Relaxed structures from a DFT study of interstitial H in amorphous In-Ga-Zn oxide (In:Ga:Zn = 4:1:1)

They can include metastable forms and reference structures, such as a clean host or a free molecule. Learned potentials proposed many of the starting structures, and made any amorphous part.

A periodic cell (Ga12HIn48O102Zn12, charge +1), relaxed in r2SCAN:
175
Lattice="13.1759 0 0 0 13.1759 0 0 0 13.1759" pbc="T T T"
O 1.589 6.59 0.103
In 7.975 10.407 0.09
In 10.76 12.469 0.207
O 2.613 1.43 0.39
O 3.971 11.125 0.461
O 6.249 8.87 0.645
O 1.131 9.258 0.603
O 11.81 1.119 0.748
O 9.141 5.84 0.688
In 7.597 7.227 0.675
O 11.987 10.862 0.727
O 5.048 0.701 0.815
O 12.037 4.773 0.912
O 1.291 12.39 0.898
O 12.214 7.331 1.061
O 8.96 8.908 1.138
In 10.999 9.01 1.065
O 7.945 1.268 1.164
O 6.551 11.517 1.195
O 0.882 3.012 1.264
O 9.238 11.795 1.42
O 4.29 3.371 1.519
Ga 0.497 10.87 1.493
In 3.248 12.85 1.633
O 3.819 6.424 1.658
In 2.064 7.672 1.885
In 6.008 2.167 1.984
Ga 2.564 2.632 1.968
In 5.14 10.084 2.046
In 12.152 2.937 2.151
Zn 7.508 12.793 2.275
Ga 12.326 5.992 2.426
Zn 8.992 2.168 2.521
In 8.86 5.164 2.646
O 7.261 6.569 2.728
O 3.352 9.073 2.659
O 7.423 3.486 2.827
O 10.234 3.545 2.821
In 4.297 4.997 3.015
O 3.038 1.199 3.145
O 0.729 6.775 3.132
O 11.081 9.464 3.139
O 0.91 10.64 3.27
In 9.548 10.869 3.29
O 4.089 11.664 3.266
O 2.494 3.872 3.437
O 10.679 6.306 3.357
O 6.271 0.804 3.633
O 9.275 0.704 3.693
O 12.313 1.602 3.704
O 12.676 4.489 3.694
O 5.802 9.029 3.915
O 7.743 11.566 3.962
Ga 7.129 7.715 4.121
Zn 4.001 8.038 4.202
O 11.118 11.914 4.216
Zn 2.642 10.606 4.266
Ga 10.975 0.541 4.397
O 8.527 8.941 4.407
In 1.365 5.366 4.511
In 10.379 7.99 4.514
O 5.193 4.127 4.634
Zn 10.785 4.555 4.603
In 12.549 10.459 4.629
O 3.524 6.229 4.713
In 4.608 13.047 4.78
In 2.612 2.305 4.922
In 7.139 3.541 4.925
O 8.811 4.909 4.888
In 7.833 0.253 5.176
O 12.207 8.503 5.373
In 6.871 10.329 5.397
O 2.965 9.074 5.499
In 12.778 2.598 5.558
O 1.07 1.111 5.667
O 6.774 7.024 5.824
O 4.252 1.615 5.939
O 1.4 3.74 5.908
O 11.05 1.504 5.993
O 3.064 11.904 5.954
H 4.405 9.347 6.068
O 6.182 12.308 6.06
O 7.799 2.065 6.157
O 11.758 4.372 6.301
In 4.786 5.303 6.38
O 1.062 6.327 6.414
O 13.159 11.22 6.443
O 10.016 7.197 6.544
O 5.19 9.701 6.605
O 9.132 12.661 6.622
In 8.352 5.774 6.785
In 12.302 7.121 6.851
O 6.662 4.466 6.961
In 1.337 12.782 6.962
In 2.259 7.909 7.05
O 7.825 9.652 7.254
O 10.363 10.016 7.314
Zn 3.742 10.853 7.492
Zn 1.656 4.694 7.565
O 4.385 7.014 7.552
Ga 4.05 2.046 7.731
In 6.224 8.122 7.655
Ga 9.335 8.521 7.715
Zn 12.221 10.164 7.729
In 10.414 0.826 7.792
O 3.715 3.926 7.785
Ga 9.044 11.289 7.812
Zn 6.105 12.774 7.938
Ga 11.161 4.441 8.025
In 7.482 2.831 8.072
O 9.304 4.357 8.05
O 0.221 8.488 8.153
O 5.77 1.509 8.402
O 12.476 0.894 8.488
O 2.698 1.088 8.48
O 11.929 6.045 8.55
O 7.964 7.104 8.489
O 2.921 9.27 8.531
O 1.256 11.889 8.819
O 4.64 11.837 8.908
O 2.16 6.377 9.024
O 7.593 11.844 9.005
O 10.312 12.188 9.033
O 8.978 1.61 9.137
O 1.212 3.936 9.301
O 11.389 3.303 9.441
O 9.881 8.447 9.518
In 3.793 7.621 9.648
O 5.656 8.755 9.625
In 1.214 9.905 9.634
Zn 6.06 10.74 9.726
In 0.086 2.333 9.846
In 0.253 6.71 9.802
O 12.324 10.513 9.871
In 12.464 12.578 9.938
O 7.356 3.692 10.039
In 3.147 4.331 9.965
In 2.838 12.819 10.025
In 9.442 3.658 10.214
Ga 8.771 7.138 10.242
Zn 5.779 1.409 10.339
In 8.922 12.926 10.443
O 4.48 5.832 10.57
O 4.683 3.057 10.702
O 9.655 5.675 10.918
In 10.67 9.771 10.859
O 0.86 0.517 10.957
O 0.937 8.319 11.033
O 2.387 10.997 10.995
O 4.379 0.381 11.311
O 10.957 0.205 11.447
In 6.138 4.623 11.366
O 7.253 0.574 11.503
O 6.401 10.674 11.649
O 12.735 5.997 11.672
O 7.96 7.962 11.67
O 3.818 8.188 11.849
In 5.93 8.489 11.752
O 9.446 11.156 11.847
O 12.929 2.81 11.907
O 9.403 2.746 12.125
O 2.718 4.281 12.168
O 11.352 8.351 12.19
Zn 11.162 2.06 12.268
Ga 7.817 1.973 12.64
In 4.204 2.31 12.613
Ga 0.136 7.72 12.632
In 2.74 9.852 12.57
In 5.526 12.331 12.627
In 10.828 6.03 12.678
O 5.974 6.237 12.691
In 3.73 6.142 12.756
O 6.344 3.058 12.867
In 0.69 4.529 12.864
In 0.646 1.046 13.036

A periodic cell (Ga12HIn48O102Zn12, charge +1), relaxed in HSE06:
175
Lattice="13.1759 0 0 0 13.1759 0 0 0 13.1759" pbc="T T T"
O 1.568 6.634 0.093
In 7.987 10.396 0.072
In 10.792 12.47 0.164
O 2.615 1.438 0.387
O 3.954 11.102 0.452
In 7.556 7.178 0.648
O 6.212 8.82 0.621
O 1.147 9.293 0.582
O 9.138 5.831 0.681
O 5.055 0.659 0.83
O 11.823 1.115 0.759
O 11.974 10.871 0.779
O 12.052 4.856 0.93
O 1.289 12.409 0.913
O 8.942 8.846 1.004
O 12.23 7.433 1.118
In 10.951 9.044 1.121
O 7.934 1.244 1.183
O 6.539 11.451 1.17
O 0.884 3.037 1.254
O 9.248 11.825 1.346
O 4.302 3.338 1.542
Ga 0.507 10.878 1.489
In 3.241 12.84 1.638
O 3.768 6.388 1.663
In 2.048 7.68 1.867
In 6.028 2.168 1.979
Ga 2.559 2.626 1.965
In 5.124 10.03 2.021
In 12.188 3.031 2.186
Zn 7.382 12.76 2.261
Zn 9.019 2.114 2.544
Ga 12.317 6.08 2.453
In 8.876 5.153 2.635
O 3.341 9.058 2.648
O 7.248 6.516 2.708
O 7.465 3.437 2.845
O 10.24 3.534 2.813
In 4.271 4.978 3.018
O 2.982 1.182 3.133
O 0.753 6.809 3.15
O 10.942 9.583 3.19
O 0.916 10.603 3.26
In 9.722 11.261 3.278
O 4.102 11.662 3.251
O 2.484 3.852 3.444
O 10.646 6.371 3.357
O 6.291 0.762 3.609
O 9.389 0.631 3.704
O 12.657 4.592 3.7
O 12.384 1.756 3.777
O 5.779 8.986 3.886
O 7.827 11.552 3.955
Ga 7.05 7.618 4.128
Zn 3.977 8.016 4.194
Zn 2.664 10.578 4.234
O 11.367 12.043 4.204
Ga 11.094 0.643 4.438
In 1.374 5.381 4.51
In 10.297 8.053 4.517
O 8.4 8.807 4.53
O 5.241 4.171 4.614
Zn 10.799 4.608 4.613
In 12.593 10.427 4.643
O 3.513 6.206 4.713
In 4.631 13.015 4.785
In 2.569 2.269 4.908
In 7.161 3.554 4.925
O 8.817 4.921 4.889
In 7.862 0.239 5.164
O 12.161 8.492 5.33
In 6.94 10.271 5.348
O 2.975 9.067 5.5
In 12.801 2.641 5.685
O 1.057 1.126 5.756
O 6.663 6.927 5.837
O 4.232 1.599 5.894
O 1.418 3.759 5.902
O 3.096 11.881 5.944
O 11.072 1.544 6.047
H 4.447 9.33 6.028
O 6.219 12.272 6.022
O 7.792 2.047 6.128
O 11.749 4.393 6.335
In 4.827 5.314 6.368
O 1.061 6.349 6.413
O 0.033 11.182 6.448
O 10.011 7.2 6.557
O 5.229 9.675 6.558
O 9.164 12.643 6.599
In 8.347 5.771 6.785
In 12.305 7.151 6.834
O 6.684 4.432 6.959
In 2.266 7.91 7.04
In 1.398 12.738 6.95
O 7.824 9.646 7.271
O 10.36 10.01 7.332
Zn 3.785 10.804 7.474
Zn 1.697 4.706 7.573
O 4.363 7.004 7.553
In 6.213 8.11 7.647
Ga 4.069 2.043 7.694
Ga 9.325 8.518 7.723
Zn 12.213 10.194 7.744
In 10.404 0.812 7.805
O 3.745 3.918 7.774
Ga 9.041 11.286 7.809
Zn 6.107 12.757 7.907
In 7.494 2.817 8.061
O 9.295 4.377 8.064
Ga 11.144 4.497 8.058
O 0.212 8.508 8.148
O 2.766 1.018 8.434
O 5.783 1.501 8.385
O 11.943 6.093 8.542
O 7.947 7.096 8.468
O 2.909 9.247 8.528
O 12.415 0.94 8.563
O 1.232 11.911 8.829
O 4.659 11.81 8.883
O 7.599 11.848 8.992
O 10.3 12.191 9.026
O 8.976 1.615 9.123
O 2.129 6.359 9.057
O 1.26 3.85 9.268
O 11.375 3.382 9.485
O 9.834 8.454 9.538
In 3.79 7.584 9.63
O 5.636 8.743 9.606
In 1.214 9.923 9.618
Zn 6.08 10.727 9.711
In 0.236 6.767 9.81
In 0.035 2.37 9.889
O 12.32 10.54 9.888
O 7.338 3.679 10.042
In 3.138 4.315 9.988
In 12.479 12.598 9.954
In 2.85 12.816 10.01
In 9.418 3.661 10.228
Ga 8.741 7.113 10.223
Zn 5.783 1.402 10.328
In 8.923 12.911 10.434
O 4.484 5.809 10.55
O 4.655 3.032 10.741
O 9.653 5.677 10.914
In 10.683 9.752 10.858
O 0.852 0.542 10.975
O 0.898 8.367 11.033
O 2.408 10.997 10.967
O 4.395 0.35 11.307
O 10.955 0.204 11.444
In 6.112 4.588 11.372
O 7.271 0.557 11.492
O 7.865 7.858 11.637
O 6.403 10.658 11.644
O 12.716 6.04 11.678
In 5.902 8.497 11.734
O 3.807 8.173 11.827
O 9.448 11.134 11.815
O 12.911 2.838 11.936
O 9.387 2.724 12.121
O 2.677 4.337 12.158
O 11.341 8.366 12.222
Zn 11.151 2.064 12.305
In 2.736 9.843 12.533
Ga 7.819 1.933 12.65
In 4.234 2.247 12.63
Ga 0.11 7.764 12.645
In 5.5 12.288 12.626
O 5.925 6.149 12.725
In 10.811 6.069 12.672
In 3.717 6.138 12.761
O 6.339 3.007 12.87
In 0.672 4.574 12.867
In 0.645 1.072 13.046

A periodic cell (Ga12In48O102Zn12), relaxed in r2SCAN:
174
Lattice="13.1759 0 0 0 13.1759 0 0 0 13.1759" pbc="T T T"
In 7.97 10.418 0.083
O 1.61 6.62 0.154
In 10.748 12.491 0.205
O 2.615 1.474 0.378
O 3.968 11.136 0.44
O 6.256 8.892 0.622
O 1.158 9.282 0.627
O 9.156 5.861 0.676
In 7.6 7.24 0.667
O 11.991 10.881 0.681
O 5.053 0.733 0.781
O 11.816 1.138 0.752
O 12.045 4.807 0.912
O 1.297 12.421 0.862
O 12.227 7.369 1.069
O 8.958 8.92 1.133
In 10.996 9.037 1.059
O 7.958 1.28 1.155
O 6.549 11.539 1.173
O 0.9 3.058 1.278
O 9.244 11.796 1.43
O 4.308 3.428 1.509
Ga 0.492 10.906 1.463
O 3.868 6.489 1.642
In 3.25 12.884 1.605
In 6.015 2.205 1.963
Ga 2.591 2.695 1.959
In 2.129 7.72 1.954
In 5.133 10.092 2.033
In 12.171 2.964 2.159
Zn 7.508 12.802 2.269
Ga 12.347 6.019 2.424
Zn 9.005 2.175 2.518
In 8.887 5.179 2.636
O 7.284 6.575 2.717
O 7.447 3.502 2.815
O 10.249 3.552 2.815
O 3.369 9.131 2.755
In 4.316 5.098 3.034
O 3.043 1.248 3.118
O 0.75 6.794 3.132
O 11.093 9.477 3.13
O 0.883 10.726 3.237
O 4.104 11.72 3.216
O 10.694 6.32 3.349
In 9.547 10.869 3.31
O 2.529 3.938 3.439
O 6.291 0.833 3.601
O 9.292 0.708 3.685
O 12.327 1.619 3.708
O 12.687 4.521 3.696
O 5.848 9.05 3.845
O 7.741 11.576 3.967
Ga 7.144 7.733 4.104
Zn 2.623 10.653 4.208
O 11.131 11.91 4.218
Ga 10.994 0.538 4.387
O 8.55 8.949 4.402
In 1.38 5.407 4.529
In 10.393 7.999 4.508
Zn 4.064 8.291 4.512
O 5.218 4.176 4.612
Zn 10.809 4.565 4.606
In 12.579 10.458 4.637
O 3.56 6.336 4.746
In 4.622 13.084 4.742
In 2.614 2.33 4.901
In 7.154 3.566 4.912
O 8.838 4.918 4.887
In 7.845 0.264 5.167
O 12.226 8.497 5.355
In 6.829 10.347 5.4
O 2.599 9.142 5.471
In 12.789 2.577 5.586
O 1.098 1.113 5.671
O 6.793 7.014 5.798
O 4.276 1.664 5.897
O 1.4 3.749 5.89
O 3.101 11.926 5.873
O 11.06 1.483 5.991
O 6.177 12.358 6.037
O 7.819 2.083 6.135
O 11.762 4.342 6.314
In 4.796 5.326 6.368
O 13.164 11.255 6.443
O 1.06 6.313 6.458
O 10.035 7.203 6.543
O 5.235 9.585 6.47
O 9.132 12.66 6.618
In 8.355 5.792 6.781
In 12.311 7.158 6.867
In 1.422 12.756 6.935
O 6.67 4.47 6.953
In 2.279 7.904 7.037
Zn 3.84 10.664 7.248
O 7.883 9.69 7.264
O 10.403 10.027 7.304
Zn 1.644 4.678 7.566
O 4.37 6.997 7.569
In 6.21 8.164 7.611
Ga 4.063 2.064 7.695
Ga 9.358 8.539 7.704
Zn 12.24 10.212 7.746
In 10.403 0.808 7.785
O 3.721 3.937 7.772
Ga 9.03 11.278 7.799
Zn 6.059 12.768 7.919
Ga 11.166 4.46 8.035
In 7.492 2.834 8.055
O 9.307 4.376 8.052
O 0.204 8.497 8.199
O 2.733 1.042 8.4
O 5.772 1.519 8.385
O 12.426 0.928 8.518
O 7.958 7.129 8.472
O 2.922 9.244 8.529
O 11.947 6.057 8.552
O 4.595 11.762 8.788
O 1.224 11.914 8.817
O 7.566 11.87 8.995
O 10.293 12.168 9.037
O 8.981 1.622 9.127
O 2.154 6.347 9.105
O 1.244 3.869 9.272
O 11.39 3.358 9.479
O 9.898 8.455 9.509
In 3.804 7.618 9.641
O 5.664 8.749 9.617
In 1.236 9.928 9.62
Zn 6.022 10.742 9.684
In 0.244 6.784 9.816
In 0.058 2.346 9.871
O 12.335 10.532 9.894
In 12.475 12.594 9.942
In 2.895 12.783 9.942
O 7.349 3.681 10.035
In 3.143 4.362 9.961
In 9.435 3.678 10.214
Ga 8.765 7.16 10.222
Zn 5.796 1.439 10.323
In 8.903 12.925 10.428
O 4.505 5.839 10.573
O 4.679 3.072 10.697
O 9.646 5.698 10.909
In 10.668 9.788 10.855
O 0.855 0.544 10.95
O 2.415 11.014 10.975
O 0.949 8.375 11.074
O 4.396 0.376 11.261
O 10.941 0.227 11.449
In 6.146 4.64 11.36
O 7.257 0.597 11.496
O 6.394 10.692 11.615
O 12.756 6.038 11.683
O 7.97 7.985 11.659
In 5.939 8.508 11.732
O 3.827 8.196 11.845
O 9.438 11.168 11.846
O 12.926 2.84 11.93
O 9.405 2.776 12.129
O 2.716 4.318 12.162
O 11.334 8.36 12.189
Zn 11.158 2.08 12.279
In 2.737 9.856 12.547
Ga 7.826 1.987 12.634
In 4.211 2.326 12.597
In 5.522 12.339 12.604
In 10.835 6.075 12.662
O 5.992 6.25 12.687
Ga 0.172 7.745 12.674
In 3.737 6.166 12.757
O 6.355 3.076 12.862
In 0.698 4.565 12.876
In 0.652 1.071 13.022

A periodic cell (Ga12HIn48O102Zn12, charge -1), relaxed in r2SCAN:
175
Lattice="13.1759 0 0 0 13.1759 0 0 0 13.1759" pbc="T T T"
O 1.559 6.616 0.143
In 10.738 12.486 0.146
O 4.011 11.389 0.241
O 0.94 9.262 0.33
O 2.614 1.5 0.39
O 6.323 8.933 0.506
O 9.146 5.847 0.645
In 7.626 7.268 0.606
O 5.088 0.829 0.718
O 11.814 1.125 0.76
O 11.9 10.906 0.774
O 1.292 12.415 0.811
O 12.018 4.717 0.958
O 12.166 7.256 0.998
In 11.042 8.985 0.958
O 8.993 8.994 1.123
O 6.586 11.606 1.081
O 7.934 1.344 1.155
Ga 0.488 10.854 1.26
O 0.911 3.033 1.35
O 9.208 11.847 1.366
O 3.376 9.168 1.486
In 3.272 12.914 1.526
O 4.292 3.451 1.584
O 3.655 6.365 1.755
In 5.166 10.182 1.835
In 5.993 2.237 2.002
Ga 2.607 2.684 2.026
In 2.029 7.75 1.994
In 12.158 2.908 2.187
Zn 7.563 12.818 2.235
Ga 12.302 5.987 2.414
Zn 8.973 2.22 2.51
In 8.914 5.205 2.632
O 7.406 6.652 2.648
O 7.417 3.552 2.84
O 10.237 3.558 2.827
O 11.143 9.367 3.046
O 0.984 10.508 3.014
In 9.483 10.699 3.124
O 4.04 11.623 3.135
O 3.108 1.204 3.152
O 0.686 6.769 3.157
In 4.231 5.169 3.25
O 10.695 6.313 3.396
O 2.465 3.899 3.512
O 6.256 0.796 3.577
O 6.027 9.27 3.62
O 9.259 0.791 3.707
O 12.309 1.559 3.724
O 12.632 4.486 3.705
O 7.81 11.619 3.942
H 5.151 6.871 3.983
Ga 7.19 7.791 4.02
O 11.039 11.845 4.017
Zn 2.603 10.636 4.186
Ga 10.957 0.449 4.323
O 8.629 8.994 4.345
In 12.581 10.494 4.322
In 10.463 8.01 4.546
Zn 4.544 8.31 4.533
Zn 10.799 4.491 4.631
In 1.186 5.325 4.618
O 5.13 4.047 4.707
O 2.71 8.754 4.7
In 4.582 13.027 4.656
In 7.139 3.616 4.924
O 8.843 4.917 4.902
In 2.669 2.374 4.961
In 7.81 0.278 5.144
O 3.178 5.92 5.29
In 6.87 10.374 5.344
O 12.181 8.752 5.476
O 1.217 1.05 5.637
In 12.802 2.375 5.659
O 7.031 7.168 5.775
O 3.097 11.733 5.817
O 4.26 1.527 5.933
O 11.152 1.179 6.012
O 1.313 3.685 6.018
O 6.133 12.307 5.992
O 7.771 2.099 6.125
O 0.02 11.417 6.089
O 5.149 9.416 6.228
O 11.675 4.057 6.314
O 0.84 6.449 6.473
In 2.591 7.648 6.515
In 4.702 5.065 6.557
O 10.087 7.256 6.584
O 8.988 12.742 6.712
In 8.397 5.82 6.777
In 1.493 12.683 6.918
O 6.687 4.499 6.977
In 12.289 7.444 7.085
O 10.231 10.121 7.156
Zn 12.116 10.37 7.196
O 7.746 9.732 7.268
Zn 3.857 10.533 7.251
O 4.484 6.911 7.545
Zn 1.581 4.74 7.576
In 6.219 8.131 7.561
Ga 4.054 1.868 7.738
Ga 9.288 8.603 7.666
In 10.399 0.772 7.827
Ga 8.952 11.314 7.827
O 3.688 3.714 7.886
Zn 6.081 12.724 7.885
Ga 11.165 4.419 8.009
In 7.505 2.821 8.057
O 9.303 4.378 8.05
O 2.702 9.042 8.148
O 2.716 0.829 8.382
O 5.796 1.455 8.386
O 12.73 8.986 8.388
O 11.974 5.999 8.525
O 7.985 7.154 8.458
O 12.414 0.943 8.571
O 4.6 11.657 8.683
O 1.116 11.783 8.769
O 2.213 6.18 8.922
O 7.562 11.894 9.042
O 8.995 1.62 9.146
O 10.35 12.086 9.056
O 1.135 3.969 9.399
O 11.386 3.395 9.522
In 3.688 7.619 9.534
O 9.8 8.605 9.479
O 5.568 8.756 9.521
In 1.072 9.774 9.6
Zn 6.011 10.723 9.667
In 0.022 2.337 9.935
In 0.336 6.199 9.873
O 7.338 3.692 10.024
In 3.164 4.327 9.972
In 2.847 12.6 9.978
In 12.518 12.565 9.953
In 9.424 3.716 10.222
Ga 8.801 7.207 10.2
Zn 5.772 1.443 10.326
O 4.518 5.84 10.47
In 8.94 12.92 10.459
O 4.679 3.054 10.723
O 0.939 8.002 10.812
In 10.816 9.809 10.764
O 2.555 10.687 10.823
O 12.608 10.721 10.773
O 0.923 0.536 10.939
O 9.67 5.739 10.873
O 4.381 0.325 11.147
In 6.119 4.691 11.328
O 10.884 0.313 11.443
O 7.268 0.643 11.502
O 7.922 7.949 11.622
In 5.89 8.477 11.648
O 6.398 10.688 11.56
O 12.726 5.837 11.734
O 3.795 8.135 11.733
O 9.476 11.154 11.793
O 12.942 2.808 11.987
O 11.355 8.281 12.098
O 9.395 2.857 12.154
O 2.749 4.332 12.19
Zn 11.132 2.119 12.334
Ga 0.161 7.717 12.525
In 5.602 12.444 12.511
Ga 7.806 2.062 12.639
In 4.207 2.438 12.659
In 10.84 6.019 12.672
O 5.924 6.28 12.697
In 2.842 9.821 12.659
In 3.703 6.224 12.832
O 6.361 3.179 12.858
In 0.657 1.057 13.018
In 0.728 4.537 12.992
In 7.979 10.429 13.151

A periodic cell (Ga12HIn48O102Zn12, charge -1), relaxed in HSE06:
175
Lattice="13.1759 0 0 0 13.1759 0 0 0 13.1759" pbc="T T T"
O 1.562 6.637 0.138
O 3.991 11.376 0.248
In 10.73 12.492 0.181
O 0.954 9.291 0.309
O 2.607 1.509 0.383
O 6.319 8.915 0.494
O 9.158 5.845 0.632
In 7.625 7.25 0.578
O 5.079 0.823 0.712
O 11.818 1.131 0.78
O 11.902 10.906 0.754
O 1.28 12.436 0.828
O 12.039 4.751 0.965
O 12.179 7.293 1.012
O 8.994 8.953 1.031
In 11.03 8.997 0.97
O 6.574 11.588 1.071
O 7.928 1.343 1.163
Ga 0.49 10.863 1.251
O 0.916 3.055 1.353
O 9.207 11.83 1.387
O 3.392 9.127 1.458
In 3.261 12.915 1.518
O 4.296 3.421 1.599
O 3.636 6.322 1.766
In 5.156 10.166 1.824
In 6.002 2.228 2.006
Ga 2.603 2.677 2.031
In 2.04 7.727 1.975
In 12.174 2.941 2.199
Zn 7.53 12.806 2.234
Ga 12.312 6.015 2.42
Zn 8.972 2.218 2.531
In 8.927 5.212 2.617
O 7.444 6.672 2.634
O 7.424 3.546 2.845
O 10.24 3.571 2.803
O 11.114 9.402 3.045
O 0.976 10.51 3.006
O 3.063 1.185 3.144
O 4.036 11.628 3.124
O 0.714 6.768 3.156
In 9.51 10.765 3.175
In 4.214 5.169 3.282
O 10.695 6.338 3.388
O 2.473 3.875 3.531
O 6.248 0.784 3.567
O 6.035 9.29 3.614
O 9.273 0.809 3.747
O 12.632 4.523 3.704
O 12.288 1.624 3.763
H 5.181 6.876 3.979
Ga 7.198 7.81 4.001
O 7.821 11.64 3.962
O 11.086 11.877 4.02
Zn 2.601 10.635 4.182
O 8.632 9.023 4.33
In 12.59 10.488 4.318
Ga 10.97 0.474 4.352
In 10.443 8.024 4.533
Zn 4.567 8.319 4.546
Zn 10.805 4.497 4.621
In 1.197 5.314 4.616
O 5.167 4.086 4.709
O 2.739 8.767 4.738
In 4.586 13.016 4.652
In 7.158 3.644 4.923
O 8.851 4.93 4.895
In 2.615 2.33 4.952
In 7.803 0.297 5.154
O 3.185 5.907 5.283
In 6.888 10.382 5.346
O 12.162 8.744 5.447
O 1.183 1.038 5.677
In 12.787 2.372 5.71
O 7.066 7.194 5.762
O 3.112 11.731 5.812
O 4.226 1.523 5.906
O 1.299 3.676 6.015
O 6.132 12.313 5.982
O 11.177 1.14 6.057
O 7.735 2.116 6.123
O 0.062 11.372 6.077
O 5.191 9.418 6.228
O 11.646 4.036 6.324
O 0.859 6.442 6.454
In 2.595 7.638 6.513
In 4.705 5.053 6.56
O 10.099 7.275 6.579
O 8.969 12.753 6.721
In 8.408 5.835 6.766
In 1.511 12.652 6.908
O 6.698 4.521 6.975
In 12.306 7.426 7.042
O 10.254 10.139 7.208
Zn 12.142 10.344 7.194
Zn 3.873 10.509 7.239
O 7.772 9.742 7.26
O 4.499 6.909 7.514
In 6.242 8.128 7.548
Zn 1.578 4.719 7.588
Ga 4.052 1.863 7.715
Ga 9.309 8.613 7.678
Ga 8.954 11.329 7.838
In 10.374 0.781 7.853
O 3.691 3.706 7.883
Zn 6.082 12.722 7.885
Ga 11.155 4.431 8.019
In 7.492 2.843 8.059
O 9.301 4.408 8.053
O 2.727 9.014 8.147
O 12.818 8.94 8.321
O 2.746 0.789 8.361
O 5.789 1.464 8.382
O 8.006 7.169 8.439
O 12.021 5.991 8.492
O 12.37 0.961 8.629
O 4.61 11.633 8.672
O 1.12 11.784 8.765
O 2.207 6.168 8.944
O 7.556 11.892 9.049
O 8.972 1.645 9.142
O 10.316 12.128 9.071
O 1.15 3.939 9.408
O 11.368 3.416 9.533
In 3.719 7.586 9.504
O 9.811 8.598 9.497
O 5.581 8.735 9.507
In 1.074 9.767 9.587
Zn 6.022 10.708 9.666
In 0.332 6.238 9.875
In 2.873 12.563 9.944
In 13.168 2.355 9.965
O 7.333 3.733 10.013
In 3.158 4.318 9.983
In 12.521 12.571 9.962
In 9.41 3.727 10.228
Ga 8.807 7.191 10.185
Zn 5.74 1.425 10.326
O 4.536 5.813 10.424
In 8.924 12.923 10.475
O 12.562 10.702 10.683
O 4.65 3.033 10.755
O 0.911 8.023 10.815
In 10.777 9.807 10.81
O 2.533 10.682 10.821
O 9.697 5.743 10.869
O 0.878 0.547 10.954
O 4.385 0.264 11.123
In 6.098 4.679 11.325
O 10.841 0.295 11.491
O 7.26 0.639 11.506
O 7.878 7.882 11.59
In 5.884 8.471 11.639
O 6.379 10.671 11.568
O 12.735 5.849 11.734
O 3.802 8.115 11.712
O 9.442 11.144 11.802
O 12.926 2.819 12.008
O 9.376 2.844 12.141
O 11.356 8.286 12.116
O 2.749 4.367 12.199
Zn 11.114 2.108 12.354
Ga 0.16 7.74 12.532
In 5.579 12.425 12.513
Ga 7.796 2.052 12.643
In 2.851 9.803 12.639
In 4.21 2.459 12.698
In 10.852 6.041 12.671
O 5.896 6.25 12.7
In 3.705 6.229 12.846
O 6.357 3.173 12.854
In 0.65 1.066 13.021
In 0.727 4.552 12.991
In 7.963 10.418 13.16
